Relaxed point defects in NiGa2O4 (Imma)

Each is one defect in a periodic cell, named by the atoms that it adds and removes. Nearby atoms may have rearranged, and its site needn't be the most stable one. Unless it was free, the lattice is the bulk crystal's, which may come from another functional.

One O vacancy (Ga32Ni16O63), relaxed in r2SCAN+U:
111
Lattice="-11.5804 0 0 -5.7902 5.9091 8.2565 11.5804 0 -16.5129" pbc="T T T"
O 5.79 0.042 -14.556
Ni -1.383 1.424 -14.434
Ni 1.383 1.424 -14.434
Ni 4.332 1.474 -14.446
Ni 7.249 1.474 -14.446
O 2.867 0.047 -14.343
O 8.714 0.047 -14.343
O -1.523 1.477 -12.391
O 1.523 1.477 -12.391
O 4.252 1.474 -12.386
O 7.328 1.474 -12.386
Ga -2.888 2.95 -12.389
Ga 2.888 2.95 -12.389
Ga 0 1.473 -11.275
Ga 5.79 1.479 -11.286
O -2.893 2.995 -10.428
O 2.893 2.995 -10.428
O 0 2.996 -10.208
O 5.79 2.998 -10.204
Ga -2.895 1.48 -9.347
Ga 2.895 1.48 -9.347
Ga -5.79 0.01 -8.252
Ga 0 2.955 -8.252
O -1.365 4.435 -8.259
O 1.365 4.435 -8.259
O -4.437 4.466 -8.255
O 4.437 4.466 -8.255
O -4.428 1.487 -8.247
O -1.361 1.479 -8.248
O 1.361 1.479 -8.248
O 4.428 1.487 -8.247
Ga -5.79 2.964 -8.239
Ga -2.897 4.434 -7.155
Ga 2.897 4.434 -7.155
O -5.79 0.041 -6.297
O 0 0.04 -6.294
O 0 2.916 -6.299
O -5.79 2.963 -6.301
Ni -7.227 1.499 -6.186
Ni -4.353 1.499 -6.186
Ni -1.451 1.479 -6.191
Ni 1.451 1.479 -6.191
O -2.903 0.04 -6.085
O 2.903 0.04 -6.085
O -2.892 2.918 -6.089
O 2.892 2.918 -6.089
Ga -5.79 4.657 -5.354
Ga 0 4.433 -5.222
Ga -2.897 0.006 -4.131
Ga 2.897 0.006 -4.131
O -7.324 1.478 -4.131
O -4.256 1.478 -4.131
O -1.54 1.485 -4.135
O 1.54 1.485 -4.135
Ga -8.663 2.97 -4.132
Ga -2.918 2.97 -4.132
O -7.326 4.447 -4.125
O -4.254 4.447 -4.125
O -1.531 4.435 -4.123
O 1.531 4.435 -4.123
Ga -8.678 5.9 -4.118
Ga -2.903 5.9 -4.118
Ga -5.79 1.491 -3.036
Ga 0 1.49 -3.05
O -8.688 2.993 -2.165
O -2.892 2.993 -2.165
O -8.686 5.872 -2.162
O -2.894 5.872 -2.162
Ni -10.133 4.433 -2.062
Ni -7.235 4.433 -2.068
Ni -4.345 4.433 -2.068
Ni -1.447 4.433 -2.062
O 0 5.873 -1.95
O -5.79 2.995 -1.946
O 0 2.99 -1.949
O -5.79 5.87 -1.944
Ga -8.681 1.476 -1.095
Ga -2.9 1.476 -1.095
Ga -5.79 0.002 0
Ga 0 0.021 -0.042
O -10.228 1.467 0.021
O -7.155 1.475 0.01
O -4.425 1.475 0.01
O -1.352 1.467 0.021
Ga -11.58 2.967 0.005
Ga -5.79 2.955 0.005
O -10.222 4.43 0.002
O -7.154 4.429 0.005
O -4.426 4.429 0.005
O -1.358 4.43 0.002
Ga -5.79 5.907 0.008
Ga -8.689 4.423 1.106
Ga -2.892 4.423 1.106
O -11.58 2.895 1.965
O -5.79 2.908 1.961
O -8.72 2.889 2.167
O -2.861 2.889 2.167
Ga -11.58 4.433 3.036
Ga -5.79 4.429 3.031
O -13.113 4.431 4.134
O -10.048 4.431 4.134
O -7.329 4.426 4.126
O -4.252 4.426 4.126
O -14.479 5.87 6.085
O -8.682 5.87 6.085
Ni -13.027 4.435 6.193
Ni -10.134 4.435 6.193
Ni -7.238 4.431 6.186
Ni -4.342 4.431 6.186
O -11.58 5.877 6.3
O -5.79 5.876 6.279
